Relaxed surfaces of GdCrSc22Te12Se24 (Pmm2)

Miller indices refer to the conventional cell with roughly a = 11.9 Å, b = 10.7 Å, c = 12.5 Å. A slab's termination, or an adsorbate's site, needn't be the most stable one. Unless it was free, the lattice is the bulk crystal's, which may come from another functional.

A (010) slab (1 Cr, 1 Gd, 22 Sc, 24 Se and 12 Te atoms, net moment 4 μB), relaxed in r2SCAN+rVV10 with the first 30 atoms held:
60
Lattice="11.8887 0 0 0 12.537 0 0 0 23.4163" pbc="T T F"
Se 0 2.333 10.359
Se 3.966 2.335 10.367
Se 7.923 2.335 10.367
Sc 1.98 4.154 10.371
Sc 5.944 4.157 10.385
Sc 9.909 4.154 10.371
Te 0 6.264 10.363
Sc 1.988 8.371 10.378
Sc 5.944 8.385 10.375
Sc 9.9 8.371 10.378
Se 3.963 10.204 10.368
Se 7.925 10.204 10.368
Te 3.964 6.268 10.497
Te 7.925 6.268 10.497
Se 0 10.194 10.503
Sc 0 2.085 13.043
Sc 3.942 2.058 13.043
Sc 7.946 2.058 13.043
Se 1.981 3.896 13.043
Se 5.944 3.864 13.043
Se 9.908 3.896 13.043
Se 5.944 8.625 13.043
Se 1.889 8.653 13.043
Se 10 8.653 13.043
Cr 0 10.383 13.043
Sc 3.938 10.425 13.043
Sc 7.95 10.425 13.043
Te 1.908 12.459 13.043
Te 5.944 12.52 13.043
Te 9.981 12.459 13.043
Te 2.064 0.107 7.075
Te 9.825 0.107 7.075
Te 5.944 0.038 7.23
Se 1.978 3.875 7.682
Se 5.944 3.907 7.682
Se 9.911 3.875 7.682
Se 2.091 8.652 7.69
Se 5.944 8.713 7.68
Se 9.797 8.652 7.69
Sc 0 2.17 7.804
Sc 3.98 2.195 7.815
Sc 7.909 2.195 7.815
Sc 3.988 10.427 7.826
Sc 7.901 10.427 7.826
Gd 0 10.473 7.778
Sc 1.981 4.137 15.588
Sc 5.944 4.122 15.582
Sc 9.908 4.137 15.588
Sc 1.965 8.41 15.58
Sc 5.944 8.397 15.582
Sc 9.924 8.41 15.58
Se 0 10.16 15.622
Se 0 2.446 15.748
Se 3.955 2.427 15.737
Se 7.934 2.427 15.737
Se 3.956 10.091 15.738
Se 7.932 10.091 15.738
Te 0 6.284 16.248
Te 3.961 6.266 16.166
Te 7.928 6.266 16.166

A (010) slab (1 Cr, 1 Gd, 22 Sc, 24 Se and 12 Te atoms, net moment 4 μB), relaxed in r2SCAN+rVV10 with the first 30 atoms held:
60
Lattice="11.8887 0 0 0 12.537 0 0 0 23.5457" pbc="T T F"
Te 3.964 6.268 10.236
Te 7.925 6.268 10.236
Se 0 10.194 10.23
Sc 5.944 4.157 10.348
Se 0 2.333 10.373
Se 3.966 2.335 10.366
Se 7.923 2.335 10.366
Sc 1.98 4.154 10.362
Sc 9.909 4.154 10.362
Te 0 6.264 10.37
Sc 1.988 8.371 10.355
Sc 5.944 8.385 10.357
Sc 9.9 8.371 10.355
Se 3.963 10.204 10.365
Se 7.925 10.204 10.365
Te 5.944 0.024 13.043
Te 2.064 0.088 13.043
Te 9.825 0.088 13.043
Sc 0 2.147 13.043
Sc 3.993 2.184 13.043
Sc 7.895 2.184 13.043
Se 1.986 3.978 13.043
Se 5.944 4.029 13.043
Se 9.903 3.978 13.043
Se 2.079 8.532 13.043
Se 9.809 8.532 13.043
Se 5.944 8.577 13.043
Sc 3.99 10.423 13.043
Sc 7.899 10.423 13.043
Gd 0 10.47 13.043
Te 5.944 12.521 7.13
Te 1.92 12.462 7.254
Te 9.969 12.462 7.254
Se 1.988 3.784 7.657
Se 5.944 3.776 7.661
Se 9.9 3.784 7.657
Se 5.944 8.715 7.657
Se 1.874 8.794 7.681
Se 10.015 8.794 7.681
Sc 0 2.099 7.828
Sc 3.961 2.081 7.825
Sc 7.928 2.081 7.825
Sc 3.947 10.403 7.816
Sc 7.941 10.403 7.816
Cr 0 10.465 7.831
Sc 1.98 4.153 15.595
Sc 5.944 4.171 15.603
Sc 9.909 4.153 15.595
Sc 2.007 8.365 15.605
Sc 5.944 8.391 15.601
Sc 9.882 8.365 15.605
Se 0 2.447 15.729
Se 3.973 2.468 15.739
Se 7.915 2.468 15.739
Se 3.971 10.092 15.74
Se 7.918 10.092 15.74
Se 0 10.015 15.867
Te 0 6.249 16.233
Te 3.967 6.27 16.296
Te 7.922 6.27 16.296

A (101) slab (2 Cr, 2 Gd, 44 Sc, 48 Se and 24 Te atoms, net moment 8 μB), relaxed in r2SCAN+rVV10 with the first 40 atoms held:
120
Lattice="10.7055 0 0 0 17.2776 0 0 0 30.1371" pbc="T T F"
Se 5.353 4.907 13.442
Se 0 4.844 13.495
Te 5.353 10.466 13.53
Se 2.678 13.517 13.469
Se 8.028 13.517 13.469
Te 2.807 1.821 13.635
Te 7.899 1.821 13.635
Sc 2.681 4.72 13.62
Sc 8.024 4.72 13.62
Sc 5.353 7.584 13.633
Sc 5.353 13.339 13.603
Sc 0 13.376 13.639
Sc 0 7.539 13.676
Sc 2.685 16.2 13.655
Sc 8.02 16.2 13.655
Se 2.669 7.404 13.804
Se 8.036 7.404 13.804
Te 0 10.453 13.757
Se 5.353 16.026 13.82
Se 0 16.061 13.787
Se 5.353 7.633 16.317
Se 2.678 16.243 16.344
Se 8.028 16.243 16.344
Se 0 7.577 16.377
Sc 2.688 1.654 16.516
Sc 8.017 1.654 16.516
Te 2.673 4.552 16.509
Te 8.032 4.552 16.509
Sc 2.681 7.445 16.494
Sc 8.024 7.445 16.494
Sc 5.353 10.316 16.475
Te 0 13.17 16.528
Te 5.353 13.2 16.5
Sc 0 16.066 16.476
Sc 5.353 16.1 16.515
Se 0 1.475 16.56
Sc 0 10.26 16.599
Se 2.677 10.131 16.683
Se 8.029 10.131 16.683
Se 5.353 1.518 16.783
Se 2.694 8.211 7.39
Se 8.012 8.211 7.39
Se 0 16.824 7.432
Se 5.353 16.873 7.362
Te 0 4.942 7.833
Te 5.353 5 7.819
Te 2.662 13.618 7.821
Te 8.044 13.618 7.821
Se 0 10.519 7.94
Sc 0 7.801 7.961
Sc 5.353 7.864 7.994
Sc 2.689 16.475 7.982
Sc 8.016 16.475 7.982
Se 2.674 1.923 8.066
Se 8.031 1.923 8.066
Sc 0 2.058 8.104
Sc 5.353 2.114 8.061
Sc 2.695 10.73 8.069
Sc 8.011 10.73 8.069
Se 5.353 10.598 8.15
Se 0 2.05 10.714
Se 5.353 2.178 10.657
Sc 0 4.766 10.731
Sc 5.353 4.896 10.692
Cr 5.353 10.672 10.74
Se 2.814 10.767 10.678
Se 7.891 10.767 10.678
Sc 2.687 13.492 10.707
Sc 8.019 13.492 10.707
Sc 2.689 2.007 10.769
Sc 8.017 2.007 10.769
Te 0 7.614 10.761
Te 5.353 7.846 10.771
Gd 0 10.615 10.793
Te 2.844 16.374 10.767
Te 7.861 16.374 10.767
Se 2.675 4.667 10.938
Se 8.03 4.667 10.938
Se 5.353 13.206 10.91
Se 0 13.433 10.964
Se 2.807 1.701 19.208
Se 7.898 1.701 19.208
Se 5.353 10.389 19.161
Se 0 10.27 19.269
Cr 5.353 1.571 19.377
Se 5.353 4.139 19.425
Sc 2.682 4.37 19.377
Sc 8.023 4.37 19.377
Te 2.859 7.271 19.381
Te 7.846 7.271 19.381
Sc 2.694 10.162 19.442
Sc 8.011 10.162 19.442
Sc 0 12.93 19.408
Sc 5.353 13.053 19.359
Te 0 15.794 19.392
Te 5.353 16.026 19.384
Gd 0 1.496 19.485
Se 0 4.368 19.499
Se 2.675 12.88 19.467
Se 8.031 12.88 19.467
Sc 5.353 4.24 22.03
Sc 0 4.299 22.109
Se 2.679 4.437 22.081
Se 8.027 4.437 22.081
Sc 2.679 12.908 22.07
Sc 8.027 12.908 22.07
Se 0 13.06 22.114
Se 5.353 13.083 22.055
Te 5.353 1.383 22.159
Sc 2.698 7.159 22.168
Sc 8.008 7.159 22.168
Sc 0 15.797 22.207
Sc 5.353 15.799 22.155
Te 2.722 10.021 22.325
Te 7.983 10.021 22.325
Te 0 1.383 22.516
Se 0 6.818 22.74
Se 5.353 6.753 22.781
Se 2.68 15.419 22.768
Se 8.026 15.419 22.768

A (011) slab (2 Cr, 2 Gd, 44 Sc, 48 Se and 24 Te atoms, net moment 8.4 μB), relaxed in r2SCAN+rVV10 with the first 63 atoms held:
120
Lattice="11.8887 0 0 0 16.4859 0 0 0 32.707" pbc="T T F"
Te 2.064 7.019 12.343
Te 5.944 6.97 12.302
Te 9.825 7.019 12.343
Se 3.963 3.439 12.808
Se 7.925 3.439 12.808
Se 0 3.344 12.904
Sc 1.98 11.852 12.945
Sc 5.944 11.863 12.936
Sc 9.909 11.852 12.945
Sc 0 8.585 13.68
Sc 3.993 8.612 13.704
Sc 7.895 8.612 13.704
Se 1.889 0.523 13.835
Se 5.944 0.501 13.817
Se 10 0.523 13.835
Te 3.964 13.541 14.222
Te 7.925 13.541 14.222
Te 0 13.451 14.321
Se 1.986 9.977 14.87
Se 5.944 10.016 14.903
Se 9.903 9.977 14.87
Cr 0 1.838 14.958
Sc 3.938 1.87 14.986
Sc 7.95 1.87 14.986
Sc 1.988 15.064 15.678
Sc 5.944 15.072 15.689
Sc 9.9 15.064 15.678
Se 0 6.993 15.831
Se 3.966 6.99 15.838
Se 7.923 6.99 15.838
Te 1.908 3.417 16.306
Te 9.981 3.417 16.306
Te 5.944 3.463 16.346
Se 0 0.045 16.767
Se 3.963 16.451 16.876
Se 7.925 16.451 16.876
Sc 1.98 8.37 17.023
Sc 5.944 8.363 17.035
Sc 9.909 8.37 17.023
Sc 3.942 5.041 17.693
Sc 7.946 5.041 17.693
Sc 0 5.061 17.711
Se 2.079 13.44 17.826
Se 9.809 13.44 17.826
Se 5.944 13.474 17.856
Te 0 9.98 18.387
Te 3.964 9.896 18.491
Te 7.925 9.896 18.491
Se 1.981 6.439 18.887
Se 5.944 6.414 18.866
Se 9.908 6.439 18.887
Gd 0 14.914 19.085
Sc 3.99 14.878 19.055
Sc 7.899 14.878 19.055
Sc 1.988 11.573 19.767
Sc 5.944 11.585 19.773
Sc 9.9 11.573 19.767
Se 0 3.508 19.913
Se 3.966 3.514 19.908
Se 7.923 3.514 19.908
Te 5.944 0.018 20.443
Te 2.064 0.067 20.484
Te 9.825 0.067 20.484
Se 3.959 14.083 7.699
Se 7.93 14.083 7.699
Se 0 13.889 7.809
Te 5.944 10.58 8.282
Sc 5.944 15.301 8.925
Sc 2.009 15.248 8.969
Sc 9.88 15.248 8.969
Sc 4.195 12.215 9.604
Sc 7.693 12.215 9.604
Se 2.105 4.048 9.7
Se 9.784 4.048 9.7
Se 5.944 4.093 9.738
Te 0 0.669 9.88
Te 3.966 0.601 10.032
Te 7.922 0.601 10.032
Sc 0 12.493 9.958
Se 2.113 13.568 10.902
Se 9.776 13.568 10.902
Se 5.944 13.652 10.921
Sc 3.997 5.244 11.026
Sc 7.891 5.244 11.026
Gd 0 5.295 10.99
Sc 1.985 2.096 11.556
Sc 5.944 2.114 11.567
Sc 9.904 2.096 11.556
Se 0 10.486 11.615
Se 3.952 10.518 11.716
Se 7.936 10.518 11.716
Se 0 12.853 21.006
Se 3.947 12.964 20.96
Se 7.942 12.964 20.96
Sc 1.988 4.841 21.205
Sc 9.9 4.841 21.205
Sc 5.944 4.865 21.198
Sc 0 1.722 21.728
Sc 3.989 1.758 21.748
Sc 7.9 1.758 21.748
Se 1.825 9.878 21.794
Se 10.064 9.878 21.794
Se 5.944 10.221 22.022
Te 3.968 6.429 22.587
Te 7.921 6.429 22.587
Te 0 6.267 22.765
Se 1.982 2.86 23.006
Se 5.944 2.898 23.033
Se 9.907 2.86 23.006
Sc 3.626 11.245 23.082
Sc 8.262 11.245 23.082
Cr 0 11.272 23.147
Sc 1.926 8.217 23.733
Sc 9.962 8.217 23.733
Sc 5.944 8.319 23.697
Te 1.828 12.846 24.378
Te 10.061 12.846 24.378
Se 0 9.44 24.97
Se 3.918 9.378 24.967
Se 7.971 9.378 24.967
